Relaxed surfaces of Ge5Ni4Ga2 (R-3m)

Miller indices refer to the conventional cell with roughly a = 4.0 Å, c = 34.7 Å. A slab's termination, or an adsorbate's site, needn't be the most stable one. Unless it was free, the lattice is the bulk crystal's, which may come from another functional.

A (0001) slab (2 Ga, 5 Ge and 4 Ni atoms), relaxed in r2SCAN with the first 5 atoms held:
11
Lattice="4.0235 0 0 -2.0117 3.4844 0 0 0 23.8851" pbc="T T F"
Ge 0 0 5.625
Ni 2.012 1.161 6.957
Ge 0 2.323 7.17
Ni 0 0 8.286
Ge 2.012 1.161 9.291
Ga 0 0 10.778
Ni 2.012 1.161 11.652
Ge 0 2.323 12.399
Ge 2.012 1.161 14.136
Ni 0 2.323 14.776
Ga 0 0 15.618

A (0001) slab (2 Ga, 5 Ge and 4 Ni atoms), relaxed in r2SCAN with the first 6 atoms held:
11
Lattice="4.0235 0 0 -2.0117 3.4844 0 0 0 23.8851" pbc="T T F"
Ga 0 0 5.786
Ni 0 2.323 6.624
Ge 2.012 1.161 7.248
Ge 0 2.323 9.008
Ni 2.012 1.161 9.728
Ga 0 0 10.576
Ge 2.012 1.161 12.079
Ni 0 0 13.092
Ge 0 2.323 14.205
Ni 2.012 1.161 14.414
Ge 0 0 15.75

A (0001) slab with H added as an adsorbate (6 Ga, 15 Ge, 1 H and 12 Ni atoms), relaxed in r2SCAN with the first 15 atoms held:
34
Lattice="0 6.9689 0 -6.0352 3.4844 0 0 0 23.8851" pbc="T T F"
Ge 0 0 5.625
Ge -2.012 3.484 5.625
Ge -4.023 6.969 5.625
Ni -2.012 1.161 6.957
Ni -4.023 4.646 6.957
Ni 0 4.646 6.957
Ge -4.023 2.323 7.17
Ge 0 2.323 7.17
Ge -2.012 5.807 7.17
Ni 0 0 8.286
Ni -2.012 3.484 8.286
Ni -4.023 6.969 8.286
Ge -2.012 1.161 9.291
Ge -4.023 4.646 9.291
Ge 0 4.646 9.291
Ga 0 0 10.78
Ga -2.004 3.488 10.775
Ga -4.023 6.969 10.78
Ni -2.012 1.168 11.639
Ni -4.017 4.642 11.639
Ni -6.023 8.137 11.661
Ge -4.017 2.326 12.413
Ge -6.027 5.805 12.368
Ge -2.01 5.815 12.368
Ge -4.037 4.636 14.079
Ge -6.018 8.14 14.123
Ge -2.027 8.123 14.079
Ni -0.027 2.315 14.768
Ni -2.032 5.787 14.768
Ni -4.016 2.327 14.888
Ga -4.033 6.917 15.538
Ga -0.049 6.986 15.537
Ga -1.982 3.502 15.596
H -3.466 2.643 16.316

A (0001) slab with H added as an adsorbate (6 Ga, 15 Ge, 1 H and 12 Ni atoms), relaxed in r2SCAN with the first 15 atoms held:
34
Lattice="0 6.9689 0 -6.0352 3.4844 0 0 0 23.8851" pbc="T T F"
Ge 0 0 5.625
Ge -2.012 3.484 5.625
Ge -4.023 6.969 5.625
Ni -2.012 1.161 6.957
Ni -4.023 4.646 6.957
Ni 0 4.646 6.957
Ge -4.023 2.323 7.17
Ge 0 2.323 7.17
Ge -2.012 5.807 7.17
Ni 0 0 8.286
Ni -2.012 3.484 8.286
Ni -4.023 6.969 8.286
Ge -2.012 1.161 9.291
Ge -4.023 4.646 9.291
Ge 0 4.646 9.291
Ga 0 0 10.781
Ga -2.012 3.484 10.759
Ga -4.023 6.969 10.781
Ni -2.012 1.173 11.657
Ni -4.014 4.64 11.657
Ni -0.01 4.64 11.657
Ge -6.031 5.805 12.313
Ge -2.012 5.812 12.313
Ge -4.028 9.289 12.313
Ge -2.012 1.203 14.156
Ge -3.987 4.625 14.156
Ge -0.036 4.625 14.156
Ni -6.008 5.792 14.68
Ni -2.012 5.838 14.68
Ni -4.05 9.276 14.68
Ga 0 0 15.499
Ga -4.023 6.969 15.499
Ga -2.012 3.484 15.568
H -2.012 3.484 17.119

A (0001) slab with CO added as an adsorbate (1 C, 6 Ga, 15 Ge, 12 Ni and 1 O atoms), relaxed in r2SCAN with the first 15 atoms held:
35
Lattice="0 6.9689 0 -6.0352 3.4844 0 0 0 23.8851" pbc="T T F"
Ge 0 0 5.625
Ge -2.012 3.484 5.625
Ge -4.023 6.969 5.625
Ni -2.012 1.161 6.957
Ni -4.023 4.646 6.957
Ni 0 4.646 6.957
Ge -4.023 2.323 7.17
Ge 0 2.323 7.17
Ge -2.012 5.807 7.17
Ni 0 0 8.286
Ni -2.012 3.484 8.286
Ni -4.023 6.969 8.286
Ge -2.012 1.161 9.291
Ge -4.023 4.646 9.291
Ge 0 4.646 9.291
Ga -2.027 3.494 10.762
Ga -4.007 6.979 10.762
Ga 0 6.951 10.762
Ni -1.988 1.176 11.661
Ni 0 4.619 11.661
Ni -4.047 4.66 11.662
Ge -4.023 2.324 12.359
Ge 0 2.323 12.423
Ge -2.011 5.808 12.359
Ge -1.96 1.192 14.086
Ge -4.073 4.677 14.087
Ge -6.034 8.073 14.087
Ni -4.022 2.324 14.756
Ni -2.01 5.809 14.756
Ni -6.034 5.809 15.137
Ga -2.133 3.557 15.547
Ga -3.899 7.041 15.548
Ga -6.034 10.313 15.547
C -6.034 5.809 16.888
O -6.034 5.809 18.039

A (0001) slab with CO added as an adsorbate (1 C, 6 Ga, 15 Ge, 12 Ni and 1 O atoms), relaxed in r2SCAN with the first 18 atoms held:
35
Lattice="0 6.9689 0 -6.0352 3.4844 0 0 0 23.8851" pbc="T T F"
Ga 0 0 5.786
Ga -2.012 3.484 5.786
Ga -4.023 6.969 5.786
Ni -4.023 2.323 6.624
Ni 0 2.323 6.624
Ni -2.012 5.807 6.624
Ge -2.012 1.161 7.248
Ge -4.023 4.646 7.248
Ge 0 4.646 7.248
Ge -4.023 2.323 9.008
Ge 0 2.323 9.008
Ge -2.012 5.807 9.008
Ni -2.012 1.161 9.728
Ni -4.023 4.646 9.728
Ni 0 4.646 9.728
Ga 0 0 10.576
Ga -2.012 3.484 10.576
Ga -4.023 6.969 10.576
Ge -2.014 1.169 12.143
Ge -4.028 4.645 12.087
Ge -6.033 8.132 12.087
Ni -4.025 6.963 13.048
Ni -0.005 6.964 13.048
Ni -2.014 3.515 13.055
Ge -0.27 2.165 14.183
Ge -2.015 6.09 14.178
Ge -3.755 9.131 14.188
Ni -4.029 4.634 14.425
Ni -6.033 8.121 14.425
Ge -2.013 3.605 15.692
Ge -4.151 6.886 15.672
Ge -5.918 10.375 15.671
Ni -2.02 8.112 15.96
C -2.019 8.085 17.723
O -2.017 8.077 18.867

A (0001) slab (6 Ga, 15 Ge and 12 Ni atoms), relaxed in r2SCAN with the first 15 atoms held:
33
Lattice="0 6.9689 0 -6.0352 3.4844 0 0 0 23.8851" pbc="T T F"
Ge 0 0 5.625
Ge -2.012 3.484 5.625
Ge -4.023 6.969 5.625
Ni -2.012 1.161 6.957
Ni -4.023 4.646 6.957
Ni 0 4.646 6.957
Ge -4.023 2.323 7.17
Ge 0 2.323 7.17
Ge -2.012 5.807 7.17
Ni 0 0 8.286
Ni -2.012 3.484 8.286
Ni -4.023 6.969 8.286
Ge -2.012 1.161 9.291
Ge -4.023 4.646 9.291
Ge 0 4.646 9.291
Ga 0 0.001 10.788
Ga -2.011 3.484 10.788
Ga -4.024 6.969 10.788
Ni -2.012 1.162 11.643
Ni -4.023 4.646 11.643
Ni 0 4.647 11.643
Ge -4.024 2.323 12.361
Ge 0 2.323 12.366
Ge -2.012 5.808 12.361
Ge -2.012 1.162 14.135
Ge -4.023 4.646 14.135
Ge 0 4.647 14.135
Ni -4.023 2.323 14.742
Ni 0 2.324 14.749
Ni -2.012 5.808 14.742
Ga 0 0.002 15.556
Ga -2.011 3.485 15.556
Ga -4.024 6.969 15.556

A (01-15) slab (6 Ga, 15 Ge and 12 Ni atoms), relaxed in r2SCAN:
33
Lattice="4.0235 0 0 2.0117 12.8153 0 0 0 22.7247" pbc="T T F"
Ge 2.013 8.999 7.153
Ge 4.023 12.435 7.416
Ni 4.024 7.717 7.799
Ga 4.025 3.024 7.898
Ni 2.011 11.22 8.049
Ge 2.013 6.459 8.051
Ni 2.012 1.771 8.469
Ga 4.024 9.975 8.698
Ni 4.025 5.352 8.923
Ge 4.023 0.545 9.116
Ge 2.013 3.945 9.431
Ge 4.022 7.525 10.156
Ge 2.011 10.833 10.453
Ni 2.011 6.098 10.7
Ga 2.013 1.499 10.894
Ni 4.022 9.653 11.194
Ge 4.023 4.92 11.362
Ni 4.025 0.187 11.531
Ga 2.011 8.341 11.83
Ni 2.012 3.742 12.025
Ge 4.025 11.823 12.271
Ge 4.025 2.316 12.569
Ge 2.01 5.895 13.294
Ge 4.024 9.295 13.608
Ni 4.022 4.489 13.801
Ga 2.012 12.681 14.027
Ni 2.012 8.07 14.256
Ge 2.011 3.381 14.674
Ni 4.024 11.436 14.675
Ga 4.021 6.817 14.827
Ni 4.023 2.123 14.926
Ge 2.012 10.22 15.309
Ge 2.011 0.842 15.572

A (01-15) slab with H added as an adsorbate (12 Ga, 30 Ge, 1 H and 24 Ni atoms), relaxed in r2SCAN with the first 34 atoms held:
67
Lattice="8.047 0 0 2.0117 12.8153 0 0 0 22.7247" pbc="T T F"
Ge 2.013 8.999 5.903
Ge 6.036 8.999 5.903
Ge 4.023 12.435 6.166
Ge 8.047 12.435 6.166
Ni 4.024 7.717 6.549
Ni 8.048 7.717 6.549
Ga 4.025 3.024 6.648
Ga 8.049 3.024 6.648
Ge 2.013 6.459 6.801
Ge 6.036 6.459 6.801
Ni 2.011 11.22 6.799
Ni 6.035 11.22 6.799
Ni 2.012 1.771 7.219
Ni 6.035 1.771 7.219
Ga 4.024 9.975 7.448
Ga 8.047 9.975 7.448
Ni 4.025 5.352 7.673
Ni 8.048 5.352 7.673
Ge 4.023 0.545 7.866
Ge 8.046 0.545 7.866
Ge 2.013 3.945 8.181
Ge 6.037 3.945 8.181
Ge 4.022 7.525 8.906
Ge 8.046 7.525 8.906
Ge 2.011 10.833 9.203
Ge 6.034 10.833 9.203
Ni 2.011 6.098 9.45
Ni 6.035 6.098 9.45
Ga 2.013 1.499 9.644
Ga 6.036 1.499 9.644
Ni 4.022 9.653 9.944
Ni 8.046 9.653 9.944
Ge 4.023 4.92 10.112
Ge 8.047 4.92 10.112
Ni 4.018 0.193 10.293
Ni 8.052 0.193 10.293
Ga 2.009 8.349 10.585
Ga 6.034 8.344 10.586
Ni 2.013 3.734 10.821
Ni 6.036 3.755 10.755
Ge 4.021 11.821 10.993
Ge 8.045 11.82 11.013
Ge 4.026 2.334 11.294
Ge 8.04 2.336 11.291
Ge 2.018 5.916 12.042
Ge 6.04 5.899 12.067
Ge 4.026 9.29 12.349
Ge 8.047 9.311 12.368
Ni 4.021 4.512 12.548
Ni 8.064 4.512 12.553
Ga 2.009 12.697 12.808
Ga 6.035 12.698 12.808
Ni 2.011 8.085 13.014
Ni 6.039 8.079 13.016
Ge 6.037 3.41 13.416
Ni 4.02 11.428 13.362
Ni 8.044 11.453 13.42
Ge 2.012 3.452 13.511
Ni 4.035 2.169 13.633
Ni 8.034 2.165 13.629
Ga 4.023 6.833 13.606
Ga 8.051 6.828 13.592
Ge 2.007 10.237 14.062
Ge 6.024 10.236 14.062
Ge 2.007 0.87 14.273
Ge 6.028 0.859 14.321
H 2.016 0.823 15.816

A (01-15) slab with H added as an adsorbate (12 Ga, 30 Ge, 1 H and 24 Ni atoms), relaxed in r2SCAN with the first 34 atoms held:
67
Lattice="8.047 0 0 2.0117 12.8153 0 0 0 22.7247" pbc="T T F"
Ge 2.013 8.999 5.903
Ge 6.036 8.999 5.903
Ge 4.023 12.435 6.166
Ge 8.047 12.435 6.166
Ni 4.024 7.717 6.549
Ni 8.048 7.717 6.549
Ga 4.025 3.024 6.648
Ga 8.049 3.024 6.648
Ge 2.013 6.459 6.801
Ge 6.036 6.459 6.801
Ni 2.011 11.22 6.799
Ni 6.035 11.22 6.799
Ni 2.012 1.771 7.219
Ni 6.035 1.771 7.219
Ga 4.024 9.975 7.448
Ga 8.047 9.975 7.448
Ni 4.025 5.352 7.673
Ni 8.048 5.352 7.673
Ge 4.023 0.545 7.866
Ge 8.046 0.545 7.866
Ge 2.013 3.945 8.181
Ge 6.037 3.945 8.181
Ge 4.022 7.525 8.906
Ge 8.046 7.525 8.906
Ge 2.011 10.833 9.203
Ge 6.034 10.833 9.203
Ni 2.011 6.098 9.45
Ni 6.035 6.098 9.45
Ga 2.013 1.499 9.644
Ga 6.036 1.499 9.644
Ni 4.022 9.653 9.944
Ni 8.046 9.653 9.944
Ge 4.023 4.92 10.112
Ge 8.047 4.92 10.112
Ni 4.026 0.189 10.278
Ni 8.044 0.191 10.276
Ga 2.006 8.343 10.555
Ga 6.037 8.346 10.554
Ni 2.007 3.748 10.769
Ni 6.041 3.752 10.762
Ge 4.021 11.829 11.011
Ge 8.047 11.822 11.019
Ge 4.023 2.313 11.318
Ge 8.043 2.317 11.322
Ge 2.051 5.89 12.112
Ge 6.005 5.892 12.106
Ge 8.049 9.299 12.347
Ge 4.027 9.239 12.398
Ni 4.028 4.466 12.487
Ni 8.054 4.466 12.542
Ga 2.014 12.686 12.775
Ga 6.032 12.683 12.78
Ni 1.998 8.086 12.949
Ni 6.055 8.085 12.948
Ge 6.035 3.407 13.447
Ni 4.021 11.433 13.402
Ni 8.046 11.444 13.417
Ge 2.014 3.399 13.452
Ga 8.049 6.817 13.578
Ni 4.025 2.129 13.673
Ni 8.045 2.126 13.676
Ga 4.026 6.802 13.709
Ge 2.002 10.215 14.04
Ge 6.034 10.212 14.045
Ge 2.008 0.837 14.317
Ge 6.03 0.846 14.311
H 4.028 6.514 15.236

A (01-15) slab with H added as an adsorbate (12 Ga, 30 Ge, 1 H and 24 Ni atoms), relaxed in r2SCAN with the first 34 atoms held:
67
Lattice="8.047 0 0 2.0117 12.8153 0 0 0 22.7247" pbc="T T F"
Ge 2.013 8.999 5.903
Ge 6.036 8.999 5.903
Ge 4.023 12.435 6.166
Ge 8.047 12.435 6.166
Ni 4.024 7.717 6.549
Ni 8.048 7.717 6.549
Ga 4.025 3.024 6.648
Ga 8.049 3.024 6.648
Ge 2.013 6.459 6.801
Ge 6.036 6.459 6.801
Ni 2.011 11.22 6.799
Ni 6.035 11.22 6.799
Ni 2.012 1.771 7.219
Ni 6.035 1.771 7.219
Ga 4.024 9.975 7.448
Ga 8.047 9.975 7.448
Ni 4.025 5.352 7.673
Ni 8.048 5.352 7.673
Ge 4.023 0.545 7.866
Ge 8.046 0.545 7.866
Ge 2.013 3.945 8.181
Ge 6.037 3.945 8.181
Ge 4.022 7.525 8.906
Ge 8.046 7.525 8.906
Ge 2.011 10.833 9.203
Ge 6.034 10.833 9.203
Ni 2.011 6.098 9.45
Ni 6.035 6.098 9.45
Ga 2.013 1.499 9.644
Ga 6.036 1.499 9.644
Ni 4.022 9.653 9.944
Ni 8.046 9.653 9.944
Ge 4.023 4.92 10.112
Ge 8.047 4.92 10.112
Ni 4.02 0.187 10.282
Ni 8.048 0.194 10.277
Ga 2.011 8.35 10.617
Ga 6.035 8.357 10.566
Ni 2.014 3.743 10.773
Ni 6.028 3.747 10.799
Ge 4.016 11.827 11.018
Ge 8.047 11.831 11.013
Ge 4.018 2.325 11.325
Ge 8.045 2.327 11.323
Ge 2.023 5.904 12.007
Ge 6.056 5.907 12.007
Ge 4.02 9.299 12.348
Ge 8.054 9.292 12.372
Ni 4.042 4.536 12.569
Ni 8.066 4.504 12.56
Ga 2.007 12.713 12.765
Ga 6.024 12.699 12.778
Ni 6.02 8.072 12.996
Ni 2.007 8.057 13.131
Ge 2.021 3.409 13.442
Ge 6.038 3.4 13.442
Ni 4.009 11.44 13.425
Ni 8.034 11.456 13.409
Ga 4.068 6.793 13.582
Ga 8.017 6.799 13.556
Ni 4.02 2.141 13.673
Ni 8.052 2.144 13.68
Ge 6.023 10.227 14.045
Ge 1.984 10.284 14.053
Ge 2.006 0.86 14.319
Ge 6.028 0.86 14.315
H 2.682 7.488 14.458

A (01-15) slab with CO added as an adsorbate (1 C, 12 Ga, 30 Ge, 24 Ni and 1 O atoms), relaxed in r2SCAN with the first 34 atoms held:
68
Lattice="8.047 0 0 2.0117 12.8153 0 0 0 22.7247" pbc="T T F"
Ge 2.013 8.999 5.903
Ge 6.036 8.999 5.903
Ge 4.023 12.435 6.166
Ge 8.047 12.435 6.166
Ni 4.024 7.717 6.549
Ni 8.048 7.717 6.549
Ga 4.025 3.024 6.648
Ga 8.049 3.024 6.648
Ge 2.013 6.459 6.801
Ge 6.036 6.459 6.801
Ni 2.011 11.22 6.799
Ni 6.035 11.22 6.799
Ni 2.012 1.771 7.219
Ni 6.035 1.771 7.219
Ga 4.024 9.975 7.448
Ga 8.047 9.975 7.448
Ni 4.025 5.352 7.673
Ni 8.048 5.352 7.673
Ge 4.023 0.545 7.866
Ge 8.046 0.545 7.866
Ge 2.013 3.945 8.181
Ge 6.037 3.945 8.181
Ge 4.022 7.525 8.906
Ge 8.046 7.525 8.906
Ge 2.011 10.833 9.203
Ge 6.034 10.833 9.203
Ni 2.011 6.098 9.45
Ni 6.035 6.098 9.45
Ga 2.013 1.499 9.644
Ga 6.036 1.499 9.644
Ni 4.022 9.653 9.944
Ni 8.046 9.653 9.944
Ge 4.023 4.92 10.112
Ge 8.047 4.92 10.112
Ni 4.024 0.206 10.313
Ni 8.047 0.18 10.25
Ga 6.035 8.349 10.578
Ga 2.009 8.354 10.576
Ni 2.01 3.73 10.794
Ni 6.04 3.733 10.795
Ge 4.037 11.83 11.014
Ge 8.029 11.829 11.015
Ge 8.045 2.31 11.309
Ge 4.019 2.295 11.448
Ge 2.017 5.911 12.042
Ge 6.037 5.908 12.044
Ge 4.026 9.305 12.359
Ge 8.047 9.306 12.356
Ni 4.028 4.482 12.528
Ni 8.054 4.527 12.529
Ga 2.009 12.658 12.691
Ga 6.034 12.762 12.856
Ni 2.014 8.085 13.007
Ni 6.033 8.072 13.012
Ge 1.986 3.4 13.389
Ge 6.061 3.399 13.382
Ni 4.029 11.454 13.415
Ni 8.033 11.452 13.415
Ga 4.019 6.817 13.576
Ga 8.052 6.832 13.574
Ni 8.043 2.117 13.661
Ni 4.022 2.22 13.997
Ge 6.025 10.209 14.046
Ge 2.004 10.237 14.05
Ge 1.883 0.804 14.36
Ge 6.146 0.805 14.361
C 4.018 2.516 15.743
O 4.017 2.715 16.869
